Relaxed crystal structures

DyCr6Ge6 (Amm2), relaxed in r2SCAN:
{"group": "Amm2", "cell": {"a": 8.279, "b": 9.365, "c": 5.289}, "sites": [["Dy", "2a", 0, 0, 0], ["Cr", "4c", 0.2527, 0, 0.4794], ["Cr", "8f", 0.2507, 0.2437, 0.2618], ["Ge", "4c", 0.3471, 0, 0.9798], ["Ge", "4d", 0, 0.1621, 0.5073], ["Ge", "4e", 0.5, 0.1645, 0.5141]]}

NdCr2B6 (Immm), relaxed in r2SCAN:
{"group": "Immm", "cell": {"a": 3.117, "b": 6.612, "c": 8.316}, "sites": [["Nd", "2a", 0, 0, 0], ["Cr", "4j", 0.5, 0, 0.3453], ["B", "4h", 0, 0.1383, 0.5], ["B", "8l", 0, 0.2344, 0.3024]]}

DyCr4Al8 (I4/mmm), relaxed in r2SCAN:
{"group": "I4/mmm", "cell": {"a": 9.006, "c": 5.187}, "sites": [["Dy", "2a", 0, 0, 0], ["Cr", "8f", 0.25, 0.25, 0.25], ["Al", "8i", 0.3485, 0, 0], ["Al", "8j", 0.2747, 0.5, 0]]}
